Relaxed structures: Pmmn TaNi3(010) on Imm2 Cu2GeTe3(010)

4 cells of TaNi3(010) on 3 of Cu2GeTe3(010), with [100] along [100]; the film is strained by +1.9% and −1.7% in the plane and +0.3% along its normal. The learned potential PET-MAD placed the film on the substrate, for up to three pairs of terminations. DFT then relaxed up to 6 Å on each side of the interface, with the rest of the substrate held and the rest of the film rigid, and the same atoms of each slab alone.

The interface (12 Cu, 6 Ge, 60 Ni, 20 Ta and 18 Te atoms), relaxed in r2SCAN+rVV10:
116
Lattice="4.2799 0 0 0 17.6584 0 0 0 38.4" pbc="T T F"
Te 2.133 4.366 7.438
Te 2.133 10.252 7.438
Te 2.133 16.138 7.438
Cu 4.275 5.487 8.118
Cu 4.275 11.373 8.118
Cu 4.275 17.259 8.118
Te 4.277 1.495 9.738
Ge 2.137 3.132 9.692
Te 4.277 7.381 9.738
Ge 2.137 9.018 9.692
Te 4.277 13.268 9.738
Ge 2.137 14.904 9.692
Cu 0.002 0.016 11.818
Cu 0.002 5.902 11.818
Cu 0.002 11.789 11.818
Te 2.141 4.535 11.894
Te 2.141 10.421 11.894
Te 2.141 16.307 11.894
Te 4.164 1.681 13.668
Cu 2.024 2.953 13.839
Cu 2.209 14.543 13.765
Te 0.059 7.377 13.931
Cu 2.209 8.779 13.892
Te 0.071 13.226 13.973
Te 2.036 16.269 15.705
Ge 4.176 0.264 15.809
Te 1.949 4.286 15.978
Te 2.436 10.28 16.054
Ge 4.125 6.065 16.266
Ge 0.297 11.994 16.457
Te 1.736 7.468 18.23
Te 3.998 1.605 18.332
Cu 1.848 3.271 18.305
Te 4.035 14.646 18.273
Cu 1.862 16.391 18.314
Cu 3.687 10.576 18.417
Ni 1.852 0.879 19.628
Ni 3.914 8.271 19.634
Ni 3.994 17.023 19.597
Ni 3.969 3.875 19.682
Ni 1.802 5.306 19.732
Ni 1.713 9.672 19.661
Ni 4.015 12.615 19.72
Ni 1.883 14.131 19.657
Ni 3.943 10.388 20.841
Ni 3.983 1.508 20.925
Ni 3.951 5.977 20.875
Ta 1.842 11.877 20.89
Ni 4.003 14.811 20.905
Ta 1.836 3.077 20.965
Ta 1.807 7.469 20.999
Ta 1.855 16.325 20.96
Ni 1.842 0.857 22.207
Ni 3.974 3.862 22.18
Ni 1.829 5.282 22.224
Ni 3.957 8.301 22.183
Ni 1.823 9.721 22.181
Ni 3.979 12.691 22.202
Ni 1.849 14.1 22.19
Ni 3.988 17.091 22.192
Ta 3.978 1.695 23.439
Ta 3.968 6.118 23.419
Ta 3.97 10.525 23.423
Ni 1.834 11.99 23.424
Ta 3.985 14.926 23.437
Ni 1.835 3.157 23.455
Ni 1.827 7.589 23.467
Ni 1.844 16.392 23.456
Ni 1.837 0.862 24.698
Ni 3.975 3.876 24.708
Ni 1.833 5.285 24.699
Ni 3.972 8.29 24.716
Ni 1.833 9.704 24.69
Ni 3.976 12.695 24.714
Ni 1.84 14.103 24.695
Ni 3.978 17.111 24.714
Ni 3.975 1.577 25.967
Ta 1.835 3.043 25.966
Ni 3.975 5.992 25.967
Ta 1.835 7.458 25.966
Ni 3.975 10.406 25.967
Ta 1.835 11.873 25.966
Ni 3.975 14.821 25.967
Ta 1.835 16.287 25.966
Ni 1.834 0.862 27.226
Ni 3.975 3.866 27.228
Ni 1.834 5.277 27.226
Ni 3.975 8.28 27.228
Ni 1.834 9.691 27.226
Ni 3.975 12.695 27.228
Ni 1.834 14.106 27.226
Ni 3.975 17.109 27.228
Ta 3.968 1.689 28.524
Ni 1.83 3.15 28.494
Ta 3.968 6.104 28.524
Ni 1.83 7.565 28.494
Ta 3.968 10.518 28.524
Ni 1.83 11.979 28.494
Ta 3.968 14.933 28.524
Ni 1.83 16.394 28.494
Ni 1.831 0.846 29.77
Ni 3.971 3.883 29.8
Ni 1.831 5.261 29.77
Ni 3.971 8.298 29.8
Ni 1.831 9.675 29.77
Ni 3.971 12.713 29.8
Ni 1.831 14.09 29.77
Ni 3.971 17.127 29.8
Ta 1.833 2.995 30.866
Ta 1.833 7.41 30.866
Ta 1.833 11.824 30.866
Ta 1.833 16.239 30.866
Ni 3.972 1.615 30.984
Ni 3.972 6.029 30.984
Ni 3.972 10.444 30.984
Ni 3.972 14.858 30.984

The strained slab of Pmmn TaNi3(010) alone (60 Ni and 20 Ta atoms), relaxed in r2SCAN+rVV10:
80
Lattice="4.2799 0 0 0 17.6584 0 0 0 25.6" pbc="T T F"
Ni 1.837 0.845 7.171
Ni 3.977 3.88 7.226
Ni 1.837 5.26 7.171
Ni 3.977 8.295 7.226
Ni 1.837 9.674 7.171
Ni 3.977 12.709 7.226
Ni 1.837 14.089 7.171
Ni 3.977 17.124 7.226
Ni 3.977 1.596 8.225
Ni 3.977 6.011 8.225
Ni 3.977 10.425 8.225
Ni 3.977 14.84 8.225
Ta 1.837 3.048 8.366
Ta 1.837 7.462 8.366
Ta 1.837 11.877 8.366
Ta 1.837 16.292 8.366
Ni 1.837 0.875 9.631
Ni 3.977 3.894 9.631
Ni 1.837 5.29 9.631
Ni 3.977 8.308 9.631
Ni 1.837 9.705 9.631
Ni 3.977 12.723 9.631
Ni 1.837 14.119 9.631
Ni 3.977 17.137 9.631
Ta 3.977 1.718 10.835
Ta 3.977 6.133 10.835
Ta 3.977 10.547 10.835
Ta 3.977 14.962 10.835
Ni 1.837 3.174 10.863
Ni 1.837 7.588 10.863
Ni 1.837 12.003 10.863
Ni 1.837 16.417 10.863
Ni 1.837 0.883 12.109
Ni 3.977 3.892 12.124
Ni 1.837 5.298 12.109
Ni 3.977 8.306 12.124
Ni 1.837 9.712 12.109
Ni 3.977 12.721 12.124
Ni 1.837 14.127 12.109
Ni 3.977 17.135 12.124
Ni 3.977 1.595 13.382
Ta 1.837 3.061 13.381
Ni 3.977 6.01 13.382
Ta 1.837 7.476 13.381
Ni 3.977 10.424 13.382
Ta 1.837 11.891 13.381
Ni 3.977 14.839 13.382
Ta 1.837 16.305 13.381
Ni 1.836 0.88 14.641
Ni 3.977 3.884 14.643
Ni 1.836 5.295 14.641
Ni 3.977 8.298 14.643
Ni 1.836 9.709 14.641
Ni 3.977 12.713 14.643
Ni 1.836 14.124 14.641
Ni 3.977 17.127 14.643
Ta 3.97 1.707 15.939
Ni 1.832 3.168 15.909
Ta 3.97 6.122 15.939
Ni 1.832 7.583 15.909
Ta 3.97 10.536 15.939
Ni 1.832 11.997 15.909
Ta 3.97 14.951 15.939
Ni 1.832 16.412 15.909
Ni 1.833 0.864 17.185
Ni 3.973 3.901 17.215
Ni 1.833 5.279 17.185
Ni 3.973 8.316 17.215
Ni 1.833 9.693 17.185
Ni 3.973 12.731 17.215
Ni 1.833 14.108 17.185
Ni 3.973 17.145 17.215
Ta 1.835 3.013 18.281
Ta 1.835 7.428 18.281
Ta 1.835 11.842 18.281
Ta 1.835 16.257 18.281
Ni 3.974 1.633 18.399
Ni 3.974 6.047 18.399
Ni 3.974 10.462 18.399
Ni 3.974 14.876 18.399

The interface (12 Cu, 6 Ge, 60 Ni, 20 Ta and 18 Te atoms), relaxed in r2SCAN+rVV10:
116
Lattice="4.2799 0 0 0 17.6584 0 0 0 38.4" pbc="T T F"
Te 2.133 4.366 7.373
Te 2.133 10.252 7.373
Te 2.133 16.138 7.373
Cu 4.275 5.487 8.053
Cu 4.275 11.373 8.053
Cu 4.275 17.259 8.053
Ge 2.137 3.132 9.627
Ge 2.137 9.018 9.627
Ge 2.137 14.904 9.627
Te 4.277 1.495 9.673
Te 4.277 7.381 9.673
Te 4.277 13.268 9.673
Cu 0.002 0.016 11.753
Te 2.141 4.535 11.829
Cu 0.002 5.902 11.753
Te 2.141 10.421 11.829
Cu 0.002 11.789 11.753
Te 2.141 16.307 11.829
Cu 2.145 2.642 13.494
Te 0.008 13.508 13.594
Te 0.004 7.404 13.786
Cu 2.144 8.764 13.775
Te 0.005 1.429 13.909
Cu 2.147 14.797 13.887
Ge 0.011 12.004 15.635
Te 2.151 10.4 15.779
Te 2.151 16.082 16.125
Ge 0.011 0.241 16.317
Ge 0.013 6.462 16.268
Te 2.155 4.584 16.722
Te 0.016 8.585 18.098
Te 0.017 13.173 18.093
Te 2.153 1.556 18.408
Cu 0.015 4.677 18.386
Cu 2.158 14.839 18.416
Cu 2.158 10.323 18.485
Ni 0.015 2.457 19.685
Ni 0.018 11.122 19.684
Ta 2.155 4.01 19.789
Ni 0.017 6.723 19.82
Ni 0.019 15.523 19.75
Ta 2.157 12.571 19.948
Ta 2.159 16.936 19.941
Ta 2.157 8.096 19.998
Ni 0.018 0.202 21.014
Ni 2.157 1.66 21.005
Ni 0.016 4.633 21.014
Ni 0.017 9.04 21.097
Ni 2.158 10.401 21.076
Ni 0.018 13.425 21.097
Ni 2.158 14.791 21.091
Ni 2.157 6.023 21.194
Ta 0.017 2.439 22.273
Ni 2.157 3.878 22.306
Ta 0.018 11.255 22.315
Ta 0.018 15.696 22.282
Ni 2.158 17.174 22.317
Ta 0.017 6.858 22.353
Ni 2.158 8.316 22.396
Ni 2.158 12.703 22.375
Ni 0.018 0.212 23.582
Ni 2.158 1.62 23.555
Ni 0.018 4.603 23.575
Ni 2.158 6.006 23.641
Ni 0.018 9.038 23.62
Ni 2.158 10.443 23.605
Ni 0.018 13.45 23.601
Ni 2.158 14.863 23.588
Ni 0.018 2.322 24.843
Ni 0.018 15.576 24.847
Ta 2.158 3.78 24.852
Ni 0.018 6.734 24.873
Ta 2.158 8.194 24.887
Ni 0.018 11.163 24.861
Ta 2.158 12.618 24.876
Ta 2.158 17.034 24.857
Ni 0.018 0.2 26.117
Ni 2.158 1.617 26.13
Ni 0.018 4.615 26.117
Ni 2.158 6.032 26.13
Ni 0.018 9.029 26.117
Ni 2.158 10.446 26.13
Ni 0.018 13.444 26.117
Ni 2.158 14.861 26.13
Ta 0.018 2.437 27.406
Ni 2.157 3.903 27.38
Ta 0.018 6.852 27.406
Ni 2.157 8.317 27.38
Ta 0.018 11.266 27.406
Ni 2.157 12.732 27.38
Ta 0.018 15.681 27.406
Ni 2.157 17.146 27.38
Ni 0.019 0.2 28.61
Ni 2.159 1.622 28.605
Ni 0.019 4.615 28.61
Ni 2.159 6.037 28.605
Ni 0.019 9.03 28.61
Ni 2.159 10.451 28.605
Ni 0.019 13.444 28.61
Ni 2.159 14.866 28.605
Ta 2.161 3.8 29.879
Ta 2.161 8.214 29.879
Ta 2.161 12.629 29.879
Ta 2.161 17.043 29.879
Ni 0.017 2.322 29.973
Ni 0.017 6.737 29.973
Ni 0.017 11.151 29.973
Ni 0.017 15.566 29.973
Ni 0.017 0.186 31.024
Ni 2.154 1.585 31.05
Ni 0.017 4.6 31.024
Ni 2.154 5.999 31.05
Ni 0.017 9.015 31.024
Ni 2.154 10.414 31.05
Ni 0.017 13.43 31.024
Ni 2.154 14.829 31.05

The strained slab of Pmmn TaNi3(010) alone (60 Ni and 20 Ta atoms), relaxed in r2SCAN+rVV10:
80
Lattice="4.2799 0 0 0 17.6584 0 0 0 25.6" pbc="T T F"
Ni 0.022 2.364 7.168
Ni 0.022 6.778 7.168
Ni 0.022 11.193 7.168
Ni 0.022 15.607 7.168
Ta 2.162 3.72 7.324
Ta 2.162 8.135 7.324
Ta 2.162 12.549 7.324
Ta 2.162 16.964 7.324
Ni 0.022 0.22 8.365
Ni 2.162 1.585 8.43
Ni 0.022 4.635 8.365
Ni 2.162 5.999 8.43
Ni 0.022 9.05 8.365
Ni 2.162 10.414 8.43
Ni 0.022 13.464 8.365
Ni 2.162 14.829 8.43
Ta 0.022 2.447 9.634
Ta 0.022 6.862 9.634
Ta 0.022 11.276 9.634
Ta 0.022 15.691 9.634
Ni 2.162 3.901 9.686
Ni 2.162 8.316 9.686
Ni 2.162 12.73 9.686
Ni 2.162 17.145 9.686
Ni 0.022 0.212 10.941
Ni 0.022 4.627 10.941
Ni 0.022 9.041 10.941
Ni 0.022 13.456 10.941
Ni 2.162 1.609 10.954
Ni 2.162 6.024 10.954
Ni 2.162 10.438 10.954
Ni 2.162 14.853 10.954
Ni 0.023 2.33 12.2
Ta 2.163 3.789 12.221
Ni 0.023 6.744 12.2
Ta 2.163 8.204 12.221
Ni 0.023 11.159 12.2
Ta 2.163 12.619 12.221
Ni 0.023 15.573 12.2
Ta 2.163 17.033 12.221
Ni 0.023 0.203 13.468
Ni 2.163 1.62 13.482
Ni 0.023 4.618 13.468
Ni 2.163 6.035 13.482
Ni 0.023 9.033 13.468
Ni 2.163 10.45 13.482
Ni 0.023 13.447 13.468
Ni 2.163 14.864 13.482
Ni 2.162 3.906 14.731
Ni 2.162 8.32 14.731
Ni 2.162 12.735 14.731
Ni 2.162 17.15 14.731
Ta 0.023 2.44 14.757
Ta 0.023 6.855 14.757
Ta 0.023 11.27 14.757
Ta 0.023 15.684 14.757
Ni 0.024 0.204 15.962
Ni 2.164 1.625 15.956
Ni 0.024 4.618 15.962
Ni 2.164 6.04 15.956
Ni 0.024 9.033 15.962
Ni 2.164 10.455 15.956
Ni 0.024 13.447 15.962
Ni 2.164 14.869 15.956
Ta 2.166 3.803 17.23
Ta 2.166 8.217 17.23
Ta 2.166 12.632 17.23
Ta 2.166 17.047 17.23
Ni 0.022 2.325 17.324
Ni 0.022 6.74 17.324
Ni 0.022 11.154 17.324
Ni 0.022 15.569 17.324
Ni 0.022 0.189 18.376
Ni 2.159 1.588 18.401
Ni 0.022 4.604 18.376
Ni 2.159 6.003 18.401
Ni 0.022 9.018 18.376
Ni 2.159 10.417 18.401
Ni 0.022 13.433 18.376
Ni 2.159 14.832 18.401

The interface (12 Cu, 6 Ge, 60 Ni, 20 Ta and 18 Te atoms), relaxed in r2SCAN+rVV10:
116
Lattice="4.2799 0 0 0 17.6584 0 0 0 38.4" pbc="T T F"
Te 2.133 4.366 7.031
Te 2.133 10.252 7.031
Te 2.133 16.138 7.031
Cu 4.275 5.487 7.711
Cu 4.275 11.373 7.711
Cu 4.275 17.259 7.711
Te 4.277 1.495 9.331
Ge 2.137 3.132 9.285
Te 4.277 7.381 9.331
Ge 2.137 9.018 9.285
Te 4.277 13.268 9.331
Ge 2.137 14.904 9.285
Cu 0.002 0.016 11.41
Cu 0.002 5.902 11.41
Cu 0.002 11.789 11.41
Te 2.141 4.535 11.486
Te 2.141 10.421 11.486
Te 2.141 16.307 11.486
Te 0.143 7.523 13.335
Cu 2.091 2.87 13.436
Cu 2.279 8.813 13.429
Te 4.218 1.498 13.514
Te 4.13 13.262 13.487
Cu 1.972 14.669 13.481
Te 2.331 4.52 15.447
Ge 0.195 6.165 15.536
Te 2.377 10.109 15.612
Te 1.589 16.093 15.653
Ge 0.204 11.89 15.757
Ge 3.856 0.258 15.881
Cu 0.736 14.858 17.728
Te 0.355 2.387 17.802
Te 2.985 13.253 17.903
Cu 2.351 4.254 17.995
Te 0.252 7.405 18.031
Cu 2.142 9.168 17.973
Ni 2.499 2.073 19.21
Ni 2.446 6.471 19.152
Ni 2.67 15.419 19.21
Ni 2.815 11.057 19.266
Ni 2.524 4.222 20.348
Ta 0.365 5.598 20.31
Ni 2.711 8.671 20.259
Ta 0.57 10.041 20.326
Ni 2.543 17.481 20.298
Ta 0.381 1.255 20.385
Ni 2.618 13.089 20.416
Ta 0.493 14.484 20.357
Ni 2.538 2.096 21.63
Ni 0.396 3.463 21.63
Ni 2.569 6.511 21.587
Ni 0.468 7.877 21.552
Ni 2.633 10.924 21.64
Ni 0.489 12.281 21.569
Ni 2.592 15.34 21.608
Ni 0.431 16.7 21.58
Ni 0.422 5.776 22.82
Ta 2.603 8.725 22.819
Ni 0.463 10.17 22.822
Ni 0.452 14.596 22.844
Ta 2.569 17.561 22.816
Ni 0.423 1.343 22.862
Ta 2.556 4.335 22.851
Ta 2.596 13.146 22.874
Ni 2.57 2.076 24.122
Ni 0.427 3.48 24.114
Ni 2.575 6.497 24.114
Ni 0.447 7.89 24.093
Ni 2.591 10.888 24.119
Ni 0.45 12.292 24.108
Ni 2.578 15.324 24.119
Ni 0.436 16.719 24.106
Ta 0.438 1.242 25.376
Ni 2.578 4.191 25.378
Ta 0.438 5.657 25.376
Ni 2.578 8.605 25.378
Ta 0.438 10.071 25.376
Ni 2.578 13.02 25.378
Ta 0.438 14.486 25.376
Ni 2.578 17.434 25.378
Ni 2.578 2.065 26.629
Ni 0.438 3.48 26.639
Ni 2.578 6.48 26.629
Ni 0.438 7.894 26.639
Ni 2.578 10.894 26.629
Ni 0.438 12.309 26.639
Ni 2.578 15.309 26.629
Ni 0.438 16.724 26.639
Ni 0.436 1.349 27.91
Ta 2.576 4.307 27.921
Ni 0.436 5.764 27.91
Ta 2.576 8.721 27.921
Ni 0.436 10.179 27.91
Ta 2.576 13.136 27.921
Ni 0.436 14.593 27.91
Ta 2.576 17.551 27.921
Ni 2.577 2.107 29.105
Ni 2.577 6.522 29.105
Ni 2.577 10.937 29.105
Ni 2.577 15.351 29.105
Ni 0.437 3.467 29.182
Ni 0.437 7.882 29.182
Ni 0.437 12.296 29.182
Ni 0.437 16.711 29.182
Ta 0.439 1.214 30.361
Ta 0.439 5.629 30.361
Ta 0.439 10.043 30.361
Ta 0.439 14.458 30.361
Ni 2.579 4.248 30.465
Ni 2.579 8.663 30.465
Ni 2.579 13.078 30.465
Ni 2.579 17.492 30.465
Ni 2.581 2.112 31.425
Ni 2.581 6.526 31.425
Ni 2.581 10.941 31.425
Ni 2.581 15.355 31.425

The strained slab of Pmmn TaNi3(010) alone (60 Ni and 20 Ta atoms), relaxed in r2SCAN+rVV10:
80
Lattice="4.2799 0 0 0 17.6584 0 0 0 25.6" pbc="T T F"
Ni 2.565 2.123 6.75
Ni 2.565 6.538 6.75
Ni 2.565 10.952 6.75
Ni 2.565 15.367 6.75
Ni 2.564 4.269 7.687
Ni 2.564 8.684 7.687
Ni 2.564 13.099 7.687
Ni 2.564 17.513 7.687
Ta 0.424 1.215 7.82
Ta 0.424 5.63 7.82
Ta 0.424 10.044 7.82
Ta 0.424 14.459 7.82
Ni 0.424 3.479 8.987
Ni 0.424 7.894 8.987
Ni 0.424 12.309 8.987
Ni 0.424 16.723 8.987
Ni 2.564 2.138 9.063
Ni 2.564 6.552 9.063
Ni 2.564 10.967 9.063
Ni 2.564 15.382 9.063
Ta 2.564 4.346 10.25
Ta 2.564 8.761 10.25
Ta 2.564 13.175 10.25
Ta 2.564 17.59 10.25
Ni 0.424 1.372 10.264
Ni 0.424 5.787 10.264
Ni 0.424 10.201 10.264
Ni 0.424 14.616 10.264
Ni 2.564 2.098 11.54
Ni 0.424 3.499 11.528
Ni 2.564 6.513 11.54
Ni 0.424 7.914 11.528
Ni 2.564 10.928 11.54
Ni 0.424 12.328 11.528
Ni 2.564 15.342 11.54
Ni 0.424 16.743 11.528
Ta 0.424 1.265 12.799
Ni 2.564 4.214 12.8
Ta 0.424 5.68 12.799
Ni 2.564 8.628 12.8
Ta 0.424 10.094 12.799
Ni 2.564 13.043 12.8
Ta 0.424 14.509 12.799
Ni 2.564 17.457 12.8
Ni 2.565 2.088 14.052
Ni 0.424 3.503 14.062
Ni 2.565 6.503 14.052
Ni 0.424 7.917 14.062
Ni 2.565 10.917 14.052
Ni 0.424 12.332 14.062
Ni 2.565 15.332 14.052
Ni 0.424 16.747 14.062
Ni 0.422 1.373 15.332
Ta 2.562 4.33 15.344
Ni 0.422 5.787 15.332
Ta 2.562 8.745 15.344
Ni 0.422 10.202 15.332
Ta 2.562 13.159 15.344
Ni 0.422 14.616 15.332
Ta 2.562 17.574 15.344
Ni 2.563 2.131 16.528
Ni 2.563 6.545 16.528
Ni 2.563 10.96 16.528
Ni 2.563 15.374 16.528
Ni 0.423 3.49 16.605
Ni 0.423 7.905 16.605
Ni 0.423 12.319 16.605
Ni 0.423 16.734 16.605
Ta 0.426 1.237 17.784
Ta 0.426 5.652 17.784
Ta 0.426 10.066 17.784
Ta 0.426 14.481 17.784
Ni 2.565 4.271 17.887
Ni 2.565 8.686 17.887
Ni 2.565 13.101 17.887
Ni 2.565 17.515 17.887
Ni 2.567 2.135 18.848
Ni 2.567 6.549 18.848
Ni 2.567 10.964 18.848
Ni 2.567 15.378 18.848
